Relaxed structures: P4/mbm Mo3B2(100) on Imma MgB7(010)

5 cells of Mo3B2(100) on 2 of MgB7(010), with [010] along [100]; the film is strained by +3.0% and −0.9% in the plane and −0.5% along its normal. The learned potential PET-MAD placed the film on the substrate, for up to three pairs of terminations. DFT then relaxed up to 6 Å on each side of the interface, with the rest of the substrate held and the rest of the film rigid, and the same atoms of each slab alone.

The interface (264 B, 32 Mg and 60 Mo atoms), relaxed in r2SCAN+rVV10:
356
Lattice="5.9545 0 0 0 16.1849 0 0 0 46.08" pbc="T T F"
Mg 4.498 1.989 6.73
Mg 4.498 10.081 6.73
Mg 5.935 5.217 7.202
Mg 5.935 13.309 7.202
B 5.944 7.854 7.644
B 5.944 15.946 7.644
B 3 4.261 7.715
B 3 12.353 7.715
B 0.029 3.065 7.957
B 0.029 11.157 7.957
B 2.958 0.984 8.102
B 2.958 9.076 8.102
B 0.026 1.389 8.403
B 2.97 2.672 8.405
B 0.026 9.481 8.403
B 2.97 10.765 8.405
B 4.498 0.346 8.499
B 1.458 0.353 8.495
B 1.521 3.699 8.5
B 4.454 3.698 8.53
B 1.458 8.445 8.495
B 4.498 8.439 8.499
B 1.521 11.791 8.5
B 4.454 11.79 8.53
B 2.051 5.392 8.693
B 3.911 5.39 8.703
B 0.949 6.776 8.717
B 5.014 6.773 8.723
B 2.051 13.485 8.693
B 3.911 13.482 8.703
B 0.949 14.869 8.717
B 5.014 14.866 8.723
B 0.932 1.325 9.988
B 5.027 1.327 9.999
B 2.05 2.719 10
B 3.91 2.719 10.018
B 0.932 9.418 9.988
B 5.027 9.419 9.999
B 2.05 10.811 10
B 3.91 10.811 10.018
B 1.515 4.409 10.162
B 4.447 4.406 10.178
B 2.979 5.47 10.215
B 0.001 6.676 10.229
B 1.471 7.732 10.163
B 4.482 7.734 10.169
B 1.515 12.501 10.162
B 4.447 12.498 10.178
B 2.979 13.562 10.215
B 0.001 14.768 10.229
B 1.471 15.824 10.163
B 4.482 15.826 10.169
B 0.002 4.97 10.848
B 0.002 13.062 10.848
B 2.977 7.168 10.853
B 2.977 15.261 10.853
B 0.001 0.204 11.065
B 2.977 3.841 11.066
B 0.001 8.296 11.065
B 2.977 11.934 11.066
Mg 2.977 1.097 11.931
Mg 0 2.95 11.931
Mg 1.489 6.069 11.931
Mg 4.466 6.069 11.931
Mg 2.977 9.189 11.931
Mg 0 11.042 11.931
Mg 1.489 14.162 11.931
Mg 4.466 14.162 11.931
B 0 0.198 12.802
B 2.977 3.848 12.802
B 0 8.29 12.802
B 2.977 11.941 12.802
B 0 4.98 13.059
B 2.977 7.159 13.059
B 0 13.072 13.059
B 2.977 15.251 13.059
B 1.506 4.408 13.721
B 4.448 4.408 13.721
B 2.977 5.473 13.674
B 0 6.666 13.674
B 1.471 7.731 13.721
B 4.484 7.731 13.721
B 1.506 12.5 13.721
B 4.448 12.5 13.721
B 2.977 13.566 13.674
B 0 14.758 13.674
B 1.471 15.823 13.721
B 4.484 15.823 13.721
B 0.927 1.322 13.869
B 5.027 1.322 13.869
B 2.05 2.724 13.869
B 3.904 2.724 13.869
B 0.927 9.414 13.869
B 5.027 9.414 13.869
B 2.05 10.817 13.869
B 3.904 10.817 13.869
B 2.05 5.368 15.201
B 3.904 5.368 15.201
B 0.927 6.771 15.201
B 5.027 6.771 15.201
B 2.05 13.461 15.201
B 3.904 13.461 15.201
B 0.927 14.863 15.201
B 5.027 14.863 15.201
B 1.471 0.362 15.35
B 4.484 0.362 15.35
B 1.506 3.685 15.35
B 4.448 3.685 15.35
B 1.471 8.454 15.35
B 4.484 8.454 15.35
B 1.506 11.777 15.35
B 4.448 11.777 15.35
B 0 1.427 15.396
B 2.977 2.619 15.396
B 0 9.519 15.396
B 2.977 10.712 15.396
B 2.977 0.934 16.012
B 0 3.113 16.012
B 2.977 9.026 16.012
B 0 11.205 16.012
B 2.977 4.244 16.268
B 0 7.894 16.268
B 2.977 12.337 16.268
B 0 15.987 16.268
Mg 1.489 2.023 17.139
Mg 4.466 2.023 17.139
Mg 0 5.143 17.139
Mg 2.977 6.996 17.139
Mg 1.489 10.116 17.139
Mg 4.466 10.116 17.139
Mg 0 13.235 17.139
Mg 2.977 15.088 17.139
B 2.977 4.244 18.01
B 0 7.894 18.01
B 2.977 12.337 18.01
B 0 15.987 18.01
B 2.977 0.934 18.267
B 0 3.113 18.267
B 2.977 9.026 18.267
B 0 11.205 18.267
B 1.471 0.362 18.929
B 4.483 0.362 18.929
B 0 1.427 18.882
B 2.977 2.619 18.882
B 1.506 3.685 18.929
B 4.448 3.685 18.929
B 1.471 8.454 18.929
B 4.483 8.454 18.929
B 0 9.519 18.882
B 2.977 10.712 18.882
B 1.506 11.777 18.929
B 4.448 11.777 18.929
B 2.05 5.368 19.077
B 3.904 5.368 19.077
B 0.927 6.771 19.077
B 5.027 6.771 19.077
B 2.05 13.461 19.077
B 3.904 13.461 19.077
B 0.927 14.863 19.077
B 5.027 14.863 19.077
B 0.927 1.322 20.409
B 5.027 1.322 20.409
B 2.05 2.724 20.409
B 3.904 2.724 20.409
B 0.927 9.414 20.409
B 5.027 9.414 20.409
B 2.05 10.817 20.409
B 3.904 10.817 20.409
B 1.506 4.408 20.557
B 4.448 4.408 20.557
B 2.977 5.473 20.604
B 0 6.666 20.604
B 1.471 7.731 20.557
B 4.483 7.731 20.557
B 1.506 12.5 20.557
B 4.448 12.5 20.557
B 2.977 13.566 20.604
B 0 14.758 20.604
B 1.471 15.823 20.557
B 4.483 15.823 20.557
B 0 4.98 21.219
B 2.977 7.159 21.219
B 0 13.072 21.219
B 2.977 15.251 21.219
B 0 0.198 21.476
B 2.977 3.848 21.476
B 0 8.29 21.476
B 2.977 11.941 21.476
Mg 2.977 1.097 22.347
Mg 0 2.95 22.347
Mg 1.489 6.069 22.347
Mg 4.466 6.069 22.347
Mg 2.977 9.189 22.347
Mg 0 11.042 22.347
Mg 1.489 14.162 22.347
Mg 4.466 14.162 22.347
B 0.015 0.222 23.229
B 2.984 3.84 23.243
B 5.936 8.291 23.233
B 2.985 11.919 23.208
B 0.001 13.075 23.44
B 0.004 4.972 23.47
B 2.966 7.159 23.487
B 2.989 15.253 23.466
B 2.99 13.551 24.046
B 4.463 4.407 24.133
B 2.978 5.469 24.106
B 5.946 6.66 24.084
B 1.449 7.739 24.133
B 1.49 12.48 24.094
B 4.473 12.486 24.128
B 0.01 14.766 24.077
B 1.49 15.835 24.143
B 4.498 15.824 24.145
B 1.506 4.395 24.158
B 4.463 7.72 24.166
B 2.016 10.802 24.238
B 0.946 1.34 24.3
B 5.037 1.337 24.301
B 2.062 2.72 24.335
B 3.919 2.721 24.294
B 0.902 9.415 24.287
B 5.033 9.409 24.325
B 3.926 10.794 24.274
B 2.03 13.433 25.485
B 2.03 5.373 25.606
B 3.908 5.378 25.624
B 5.036 6.741 25.616
B 0.902 6.751 25.583
B 3.926 13.472 25.568
B 5.031 14.845 25.605
B 0.931 14.86 25.573
B 1.437 8.496 25.74
B 2.978 10.711 25.729
B 1.46 11.752 25.723
B 4.537 0.346 25.782
B 1.514 0.359 25.78
B 5.943 1.422 25.834
B 1.499 3.715 25.824
B 4.466 3.689 25.772
B 4.522 8.434 25.799
B 4.441 11.764 25.782
B 3.038 2.637 25.864
B 5.933 9.5 25.914
B 2.983 9.079 26.323
B 5.913 3.135 26.435
B 3.109 0.925 26.476
B 2.956 12.319 26.502
B 5.885 11.129 26.571
B 3.022 4.253 26.666
B 5.942 7.815 26.727
B 0.034 15.996 26.668
Mg 1.428 1.898 27.438
Mg 2.268 7.177 27.388
Mg 1.966 14.153 27.549
Mg 1.882 10.52 27.601
Mo 4.085 2.597 28.066
Mo 4.363 9.029 28.142
Mo 4.267 5.525 28.186
Mo 4.349 12.273 28.245
Mo 4.21 15.788 28.207
B 2.079 5.706 29.108
B 2.117 8.926 29.159
B 2.004 12.326 29.172
B 1.998 15.593 29.237
B 2.122 2.635 29.289
Mo 0.261 7.429 29.338
Mo 0.232 4.112 29.375
Mo 0.111 0.811 29.461
Mo 0.152 10.69 29.48
Mo 0.176 13.874 29.56
Mo 3.322 7.348 30.207
Mo 3.235 10.656 30.241
Mo 3.238 0.964 30.318
Mo 3.313 4.175 30.278
Mo 3.242 13.932 30.266
B 5.026 5.786 30.548
B 4.972 2.533 30.585
B 4.968 9.018 30.582
B 4.907 12.271 30.64
B 4.908 15.493 30.659
Mo 1.284 2.565 31.333
Mo 1.327 5.771 31.277
Mo 1.311 8.996 31.3
Mo 1.285 12.266 31.343
Mo 1.277 15.519 31.364
B 3.616 2.563 32.004
B 3.628 5.795 31.983
B 3.618 9.011 31.958
B 3.593 12.271 31.99
B 3.593 15.51 32.011
Mo 5.299 4.177 32.341
Mo 5.308 7.399 32.309
Mo 5.29 10.635 32.342
Mo 5.278 0.949 32.38
Mo 5.268 13.882 32.376
Mo 2.321 7.41 33.233
Mo 2.303 0.937 33.275
Mo 2.317 4.176 33.256
Mo 2.326 10.636 33.261
Mo 2.302 13.877 33.265
B 0.624 2.561 33.634
B 0.627 5.793 33.609
B 0.629 9.023 33.613
B 0.621 12.255 33.628
B 0.614 15.502 33.644
Mo 4.269 2.552 34.304
Mo 4.269 5.789 34.304
Mo 4.269 9.026 34.304
Mo 4.269 12.263 34.304
Mo 4.269 15.5 34.304
B 1.966 2.552 34.973
B 1.966 5.789 34.973
B 1.966 9.026 34.973
B 1.966 12.263 34.973
B 1.966 15.5 34.973
Mo 0.24 0.932 35.312
Mo 0.24 4.168 35.312
Mo 0.24 7.405 35.312
Mo 0.24 10.642 35.312
Mo 0.24 13.879 35.312
Mo 3.27 0.936 36.219
Mo 3.27 4.173 36.219
Mo 3.27 7.41 36.219
Mo 3.27 10.647 36.219
Mo 3.27 13.884 36.219
B 4.961 2.552 36.689
B 4.961 5.789 36.689
B 4.961 9.026 36.689
B 4.961 12.263 36.689
B 4.961 15.5 36.689
Mo 1.315 2.55 37.253
Mo 1.315 5.787 37.253
Mo 1.315 9.024 37.253
Mo 1.315 12.261 37.253
Mo 1.315 15.498 37.253
B 3.603 2.55 37.982
B 3.603 5.787 37.982
B 3.603 9.024 37.982
B 3.603 12.261 37.982
B 3.603 15.498 37.982
Mo 5.275 0.936 38.373
Mo 5.275 4.173 38.373
Mo 5.275 7.41 38.373
Mo 5.275 10.647 38.373
Mo 5.275 13.884 38.373
Mo 2.242 0.929 39.086
Mo 2.242 4.166 39.086
Mo 2.242 7.403 39.086
Mo 2.242 10.64 39.086
Mo 2.242 13.877 39.086
B 0.703 2.553 39.388
B 0.703 5.79 39.388
B 0.703 9.027 39.388
B 0.703 12.264 39.388
B 0.703 15.5 39.388

The strained slab of P4/mbm Mo3B2(100) alone (40 B and 60 Mo atoms), relaxed in r2SCAN+rVV10:
100
Lattice="5.9545 0 0 0 16.1849 0 0 0 24" pbc="T T F"
Mo 4.209 2.584 6.503
Mo 4.209 5.821 6.503
Mo 4.209 9.058 6.503
Mo 4.209 12.295 6.503
Mo 4.209 15.532 6.503
B 2.055 2.583 7.206
B 2.055 5.82 7.206
B 2.055 9.057 7.206
B 2.055 12.294 7.206
B 2.055 15.531 7.206
Mo 0.244 0.965 7.544
Mo 0.244 4.202 7.544
Mo 0.244 7.439 7.544
Mo 0.244 10.676 7.544
Mo 0.244 13.913 7.544
Mo 3.283 0.964 8.349
Mo 3.283 4.201 8.349
Mo 3.283 7.438 8.349
Mo 3.283 10.675 8.349
Mo 3.283 13.912 8.349
B 4.972 2.583 8.718
B 4.972 5.82 8.718
B 4.972 9.057 8.718
B 4.972 12.294 8.718
B 4.972 15.531 8.718
Mo 1.312 2.583 9.405
Mo 1.312 5.82 9.405
Mo 1.312 9.057 9.405
Mo 1.312 12.294 9.405
Mo 1.312 15.531 9.405
B 3.617 2.583 10.093
B 3.617 5.82 10.093
B 3.617 9.057 10.093
B 3.617 12.294 10.093
B 3.617 15.531 10.093
Mo 5.293 0.965 10.447
Mo 5.293 4.202 10.447
Mo 5.293 7.439 10.447
Mo 5.293 10.676 10.447
Mo 5.293 13.913 10.447
Mo 2.315 0.965 11.347
Mo 2.315 4.202 11.347
Mo 2.315 7.439 11.347
Mo 2.315 10.676 11.347
Mo 2.315 13.913 11.347
B 0.626 2.583 11.724
B 0.626 5.82 11.724
B 0.626 9.057 11.724
B 0.626 12.294 11.724
B 0.626 15.531 11.724
Mo 4.273 2.584 12.397
Mo 4.273 5.821 12.397
Mo 4.273 9.058 12.397
Mo 4.273 12.295 12.397
Mo 4.273 15.532 12.397
B 1.97 2.583 13.066
B 1.97 5.821 13.066
B 1.97 9.058 13.066
B 1.97 12.295 13.066
B 1.97 15.532 13.066
Mo 0.245 0.963 13.405
Mo 0.245 4.2 13.405
Mo 0.245 7.437 13.405
Mo 0.245 10.674 13.405
Mo 0.245 13.911 13.405
Mo 3.275 0.968 14.311
Mo 3.275 4.205 14.311
Mo 3.275 7.442 14.311
Mo 3.275 10.679 14.311
Mo 3.275 13.916 14.311
B 4.965 2.583 14.781
B 4.965 5.82 14.781
B 4.965 9.057 14.781
B 4.965 12.294 14.781
B 4.965 15.531 14.781
Mo 1.319 2.581 15.345
Mo 1.319 5.818 15.345
Mo 1.319 9.055 15.345
Mo 1.319 12.292 15.345
Mo 1.319 15.529 15.345
B 3.607 2.582 16.075
B 3.607 5.819 16.075
B 3.607 9.056 16.075
B 3.607 12.293 16.075
B 3.607 15.53 16.075
Mo 5.279 0.968 16.466
Mo 5.279 4.205 16.466
Mo 5.279 7.441 16.466
Mo 5.279 10.678 16.466
Mo 5.279 13.916 16.466
Mo 2.246 0.96 17.178
Mo 2.246 4.197 17.178
Mo 2.246 7.434 17.178
Mo 2.246 10.671 17.178
Mo 2.246 13.908 17.178
B 0.707 2.584 17.48
B 0.707 5.821 17.48
B 0.707 9.058 17.48
B 0.707 12.295 17.48
B 0.707 15.532 17.48

The interface (264 B, 32 Mg and 60 Mo atoms), relaxed in r2SCAN+rVV10:
356
Lattice="5.9545 0 0 0 16.1849 0 0 0 46.08" pbc="T T F"
Mg 4.498 1.989 6.955
Mg 4.498 10.081 6.955
Mg 5.935 5.217 7.427
Mg 5.935 13.309 7.427
B 3 4.261 7.939
B 5.944 7.854 7.869
B 3 12.353 7.939
B 5.944 15.946 7.869
B 0.029 3.065 8.182
B 0.029 11.157 8.182
B 2.958 0.984 8.327
B 2.958 9.076 8.327
B 0.026 1.389 8.627
B 2.97 2.672 8.63
B 0.026 9.481 8.627
B 2.97 10.765 8.63
B 4.498 0.346 8.724
B 1.458 0.353 8.72
B 1.521 3.699 8.725
B 1.458 8.445 8.72
B 4.498 8.439 8.724
B 1.521 11.791 8.725
B 4.454 3.698 8.755
B 4.454 11.79 8.755
B 2.051 5.392 8.917
B 3.911 5.39 8.928
B 0.949 6.776 8.942
B 5.014 6.773 8.948
B 2.051 13.485 8.917
B 3.911 13.482 8.928
B 0.949 14.869 8.942
B 5.014 14.866 8.948
B 0.932 1.325 10.213
B 5.027 1.327 10.224
B 2.05 2.719 10.224
B 3.91 2.719 10.243
B 0.932 9.418 10.213
B 5.027 9.419 10.224
B 2.05 10.811 10.224
B 3.91 10.811 10.243
B 1.515 4.409 10.387
B 4.447 4.406 10.402
B 2.979 5.47 10.44
B 1.471 7.732 10.388
B 4.482 7.734 10.394
B 1.515 12.501 10.387
B 4.447 12.498 10.402
B 2.979 13.562 10.44
B 1.471 15.824 10.388
B 4.482 15.826 10.394
B 0.001 6.676 10.454
B 0.001 14.768 10.454
B 0.002 4.97 11.073
B 2.977 7.168 11.077
B 0.002 13.062 11.073
B 2.977 15.261 11.077
B 0.001 0.204 11.29
B 2.977 3.841 11.291
B 0.001 8.296 11.29
B 2.977 11.934 11.291
Mg 2.977 1.097 12.156
Mg 0 2.95 12.156
Mg 1.489 6.069 12.156
Mg 4.466 6.069 12.156
Mg 2.977 9.189 12.156
Mg 0 11.042 12.156
Mg 1.489 14.162 12.156
Mg 4.466 14.162 12.156
B 0 0.198 13.027
B 2.977 3.848 13.027
B 0 8.29 13.027
B 2.977 11.941 13.027
B 0 4.98 13.283
B 2.977 7.159 13.283
B 0 13.072 13.283
B 2.977 15.251 13.283
B 1.506 4.408 13.945
B 4.448 4.408 13.945
B 2.977 5.473 13.899
B 0 6.666 13.899
B 1.471 7.731 13.945
B 4.484 7.731 13.945
B 1.506 12.5 13.945
B 4.448 12.5 13.945
B 2.977 13.566 13.899
B 0 14.758 13.899
B 1.471 15.823 13.945
B 4.484 15.823 13.945
B 0.927 1.322 14.094
B 5.027 1.322 14.094
B 2.05 2.724 14.094
B 3.904 2.724 14.094
B 0.927 9.414 14.094
B 5.027 9.414 14.094
B 2.05 10.817 14.094
B 3.904 10.817 14.094
B 2.05 5.368 15.426
B 3.904 5.368 15.426
B 0.927 6.771 15.426
B 5.027 6.771 15.426
B 2.05 13.461 15.426
B 3.904 13.461 15.426
B 0.927 14.863 15.426
B 5.027 14.863 15.426
B 1.471 0.362 15.574
B 4.484 0.362 15.574
B 0 1.427 15.621
B 2.977 2.619 15.621
B 1.506 3.685 15.574
B 4.448 3.685 15.574
B 1.471 8.454 15.574
B 4.484 8.454 15.574
B 0 9.519 15.621
B 2.977 10.712 15.621
B 1.506 11.777 15.574
B 4.448 11.777 15.574
B 2.977 0.934 16.236
B 0 3.113 16.236
B 2.977 9.026 16.236
B 0 11.205 16.236
B 2.977 4.244 16.493
B 0 7.894 16.493
B 2.977 12.337 16.493
B 0 15.987 16.493
Mg 1.489 2.023 17.364
Mg 4.466 2.023 17.364
Mg 0 5.143 17.364
Mg 2.977 6.996 17.364
Mg 1.489 10.116 17.364
Mg 4.466 10.116 17.364
Mg 0 13.235 17.364
Mg 2.977 15.088 17.364
B 2.977 4.244 18.235
B 0 7.894 18.235
B 2.977 12.337 18.235
B 0 15.987 18.235
B 2.977 0.934 18.491
B 0 3.113 18.491
B 2.977 9.026 18.491
B 0 11.205 18.491
B 0 1.427 19.107
B 2.977 2.619 19.107
B 0 9.519 19.107
B 2.977 10.712 19.107
B 1.471 0.362 19.153
B 4.483 0.362 19.153
B 1.506 3.685 19.153
B 4.448 3.685 19.153
B 1.471 8.454 19.153
B 4.483 8.454 19.153
B 1.506 11.777 19.153
B 4.448 11.777 19.153
B 2.05 5.368 19.302
B 3.904 5.368 19.302
B 0.927 6.771 19.302
B 5.027 6.771 19.302
B 2.05 13.461 19.302
B 3.904 13.461 19.302
B 0.927 14.863 19.302
B 5.027 14.863 19.302
B 0.927 1.322 20.634
B 5.027 1.322 20.634
B 2.05 2.724 20.634
B 3.904 2.724 20.634
B 0.927 9.414 20.634
B 5.027 9.414 20.634
B 2.05 10.817 20.634
B 3.904 10.817 20.634
B 1.506 4.408 20.782
B 4.448 4.408 20.782
B 2.977 5.473 20.829
B 0 6.666 20.829
B 1.471 7.731 20.782
B 4.483 7.731 20.782
B 1.506 12.5 20.782
B 4.448 12.5 20.782
B 2.977 13.566 20.829
B 0 14.758 20.829
B 1.471 15.823 20.782
B 4.483 15.823 20.782
B 0 4.98 21.444
B 2.977 7.159 21.444
B 0 13.072 21.444
B 2.977 15.251 21.444
B 0 0.198 21.701
B 2.977 3.848 21.701
B 0 8.29 21.701
B 2.977 11.941 21.701
Mg 2.977 1.097 22.572
Mg 0 2.95 22.572
Mg 1.489 6.069 22.572
Mg 4.466 6.069 22.572
Mg 2.977 9.189 22.572
Mg 0 11.042 22.572
Mg 1.489 14.162 22.572
Mg 4.466 14.162 22.572
B 5.945 0.216 23.43
B 3.006 11.916 23.428
B 2.976 3.804 23.47
B 5.953 8.3 23.487
B 0.01 13.063 23.645
B 5.944 4.964 23.722
B 2.979 15.264 23.65
B 2.971 7.134 23.766
B 5.937 6.668 24.33
B 1.529 12.487 24.294
B 4.476 12.502 24.34
B 3.001 13.562 24.251
B 5.943 14.757 24.259
B 1.463 15.838 24.305
B 4.479 15.82 24.34
B 1.486 4.349 24.391
B 4.446 4.367 24.407
B 2.964 5.416 24.356
B 1.469 7.729 24.415
B 4.47 7.737 24.439
B 0.913 1.319 24.517
B 5.032 1.315 24.521
B 2.041 2.673 24.538
B 3.902 2.676 24.539
B 0.946 9.413 24.549
B 2.072 10.807 24.507
B 3.925 10.814 24.544
B 5.037 9.423 24.608
B 2.055 13.475 25.69
B 0.92 14.839 25.684
B 1.966 5.255 25.834
B 0.875 6.715 25.835
B 3.92 13.503 25.771
B 5.042 14.838 25.798
B 1.478 0.307 25.938
B 3.914 5.286 25.877
B 5.028 6.745 25.872
B 1.488 11.821 25.889
B 4.518 0.314 25.981
B 4.452 11.826 25.986
B 5.907 1.384 26.088
B 2.999 2.55 26.084
B 1.456 3.595 26.054
B 4.435 3.613 26.057
B 1.467 8.544 26.057
B 4.554 8.477 26.139
B 3.02 10.762 26.059
B 0.041 9.537 26.16
B 3.04 0.777 26.623
B 5.926 11.251 26.581
B 5.885 3.074 26.84
B 2.911 4.096 26.946
B 3.005 9.218 26.903
B 3.021 12.49 26.867
B 0.012 15.926 26.894
Mg 2.745 6.977 26.977
B 0.08 7.83 26.953
Mg 1.804 14.546 27.65
Mg 1.528 1.776 27.714
Mg 1.642 10.957 27.829
Mo 4.475 1.649 28.302
Mo 4.538 14.561 28.443
Mo 4.505 4.865 28.46
Mo 4.529 11.255 28.508
Mo 4.527 8.072 28.647
B 2.837 0.083 28.742
B 2.843 12.798 28.721
B 2.804 3.455 28.768
B 2.845 9.471 28.843
B 2.904 6.444 29.062
Mo 0.604 6.514 29.33
Mo 0.456 16.123 29.346
Mo 0.502 3.373 29.377
Mo 0.475 12.832 29.403
Mo 0.513 9.523 29.533
B 4.139 0.013 29.984
B 4.152 3.233 30.011
B 4.133 12.902 30.02
B 4.141 9.694 30.138
B 4.24 6.431 30.169
Mo 2.462 1.637 30.439
Mo 2.456 14.539 30.433
Mo 2.422 11.273 30.523
Mo 2.463 4.851 30.561
Mo 2.452 8.044 30.616
Mo 5.463 1.606 31.269
Mo 5.485 4.825 31.335
Mo 5.466 14.531 31.337
Mo 5.482 8.031 31.415
Mo 5.455 11.289 31.378
B 1.186 3.203 31.728
B 1.183 12.923 31.722
B 1.184 16.169 31.691
B 1.188 6.423 31.751
B 1.188 9.683 31.789
Mo 3.492 16.172 32.347
Mo 3.5 3.182 32.388
Mo 3.501 9.694 32.432
Mo 3.488 12.937 32.374
Mo 3.514 6.424 32.456
B 5.795 3.198 33.04
B 5.795 16.162 33.027
B 5.811 6.422 33.069
B 5.795 9.681 33.085
B 5.793 12.928 33.055
Mo 1.552 1.581 33.44
Mo 1.572 14.549 33.442
Mo 1.57 4.804 33.481
Mo 1.569 8.057 33.498
Mo 1.559 11.308 33.467
Mo 4.533 1.588 34.348
Mo 4.533 4.825 34.348
Mo 4.533 8.062 34.348
Mo 4.533 11.299 34.348
Mo 4.533 14.536 34.348
B 2.834 3.206 34.726
B 2.834 6.443 34.726
B 2.834 9.68 34.726
B 2.834 12.917 34.726
B 2.834 16.154 34.726
Mo 0.521 3.205 35.354
Mo 0.521 6.443 35.354
Mo 0.521 9.68 35.354
Mo 0.521 12.916 35.354
Mo 0.521 16.153 35.354
B 4.16 3.207 36.061
B 4.16 6.444 36.061
B 4.16 9.681 36.061
B 4.16 12.918 36.061
B 4.16 16.155 36.061
Mo 2.495 1.587 36.46
Mo 2.495 4.824 36.46
Mo 2.495 8.061 36.46
Mo 2.495 11.298 36.46
Mo 2.495 14.535 36.46
Mo 5.42 1.591 37.279
Mo 5.42 4.828 37.279
Mo 5.42 8.065 37.279
Mo 5.42 11.302 37.279
Mo 5.42 14.539 37.279
B 1.222 3.206 37.636
B 1.222 6.443 37.636
B 1.222 9.68 37.636
B 1.222 12.917 37.636
B 1.222 16.154 37.636
Mo 3.509 3.204 38.445
Mo 3.509 6.441 38.445
Mo 3.509 9.678 38.445
Mo 3.509 12.915 38.445
Mo 3.509 16.152 38.445
B 5.878 3.208 38.854
B 5.878 6.445 38.854
B 5.878 9.682 38.854
B 5.878 12.919 38.854
B 5.878 16.156 38.854
Mo 1.44 1.588 39.19
Mo 1.44 4.825 39.19
Mo 1.44 8.062 39.19
Mo 1.44 11.299 39.19
Mo 1.44 14.536 39.19

The strained slab of P4/mbm Mo3B2(100) alone (40 B and 60 Mo atoms), relaxed in r2SCAN+rVV10:
100
Lattice="5.9545 0 0 0 16.1849 0 0 0 24" pbc="T T F"
Mo 4.458 1.546 6.73
Mo 4.458 4.783 6.73
Mo 4.458 8.02 6.73
Mo 4.458 11.257 6.73
Mo 4.458 14.494 6.73
B 2.891 3.164 7.043
B 2.891 6.401 7.043
B 2.891 9.638 7.043
B 2.891 12.875 7.043
B 2.891 16.112 7.043
Mo 0.572 3.164 7.413
Mo 0.572 6.401 7.413
Mo 0.572 9.637 7.413
Mo 0.572 12.874 7.413
Mo 0.572 16.111 7.413
B 4.193 3.164 8.272
B 4.193 6.401 8.272
B 4.193 9.638 8.272
B 4.193 12.875 8.272
B 4.193 16.112 8.272
Mo 2.411 1.545 8.652
Mo 2.411 4.782 8.652
Mo 2.411 8.019 8.652
Mo 2.411 11.256 8.652
Mo 2.411 14.493 8.652
Mo 5.48 1.546 9.434
Mo 5.48 4.783 9.434
Mo 5.48 8.02 9.434
Mo 5.48 11.257 9.434
Mo 5.48 14.494 9.434
B 1.183 3.164 9.837
B 1.183 6.401 9.837
B 1.183 9.638 9.837
B 1.183 12.875 9.837
B 1.183 16.112 9.837
Mo 3.503 3.164 10.523
Mo 3.503 6.401 10.523
Mo 3.503 9.638 10.523
Mo 3.503 12.875 10.523
Mo 3.503 16.112 10.523
B 5.796 3.164 11.158
B 5.796 6.401 11.158
B 5.796 9.638 11.158
B 5.796 12.875 11.158
B 5.796 16.112 11.158
Mo 1.552 1.546 11.58
Mo 1.552 4.783 11.58
Mo 1.552 8.02 11.58
Mo 1.552 11.257 11.58
Mo 1.552 14.494 11.58
Mo 4.528 1.546 12.457
Mo 4.528 4.783 12.457
Mo 4.528 8.02 12.457
Mo 4.528 11.257 12.457
Mo 4.528 14.494 12.457
B 2.829 3.164 12.834
B 2.829 6.401 12.834
B 2.829 9.638 12.834
B 2.829 12.875 12.834
B 2.829 16.112 12.834
Mo 0.515 3.163 13.462
Mo 0.515 6.4 13.462
Mo 0.515 9.637 13.462
Mo 0.515 12.874 13.462
Mo 0.515 16.111 13.462
B 4.154 3.164 14.169
B 4.154 6.402 14.169
B 4.154 9.639 14.169
B 4.154 12.876 14.169
B 4.154 16.112 14.169
Mo 2.49 1.545 14.569
Mo 2.49 4.782 14.569
Mo 2.49 8.019 14.569
Mo 2.49 11.256 14.569
Mo 2.49 14.493 14.569
Mo 5.414 1.548 15.388
Mo 5.414 4.785 15.388
Mo 5.414 8.023 15.388
Mo 5.414 11.259 15.388
Mo 5.414 14.496 15.388
B 1.217 3.164 15.745
B 1.217 6.401 15.745
B 1.217 9.637 15.745
B 1.217 12.874 15.745
B 1.217 16.111 15.745
Mo 3.503 3.162 16.553
Mo 3.503 6.399 16.553
Mo 3.503 9.636 16.553
Mo 3.503 12.873 16.553
Mo 3.503 16.11 16.553
B 5.872 3.166 16.963
B 5.872 6.402 16.963
B 5.872 9.639 16.963
B 5.872 12.877 16.963
B 5.872 16.113 16.963
Mo 1.435 1.546 17.299
Mo 1.435 4.783 17.299
Mo 1.435 8.02 17.299
Mo 1.435 11.257 17.299
Mo 1.435 14.494 17.299
